Relaxed crystal structures

ZrCoZn2 (I4/mmm), relaxed in r2SCAN:
{"group": "I4/mmm", "cell": {"a": 4.5, "c": 5.899}, "sites": [["Zr", "2a", 0, 0, 0], ["Co", "2b", 0, 0, 0.5], ["Zn", "4d", 0, 0.5, 0.25]]}

ZrZn2 (Fd-3m), relaxed in r2SCAN:
{"group": "Fd-3m", "origin": 2, "cell": {"a": 7.354}, "sites": [["Zr", "8a", 0.125, 0.125, 0.125], ["Zn", "16d", 0.5, 0.5, 0.5]]}
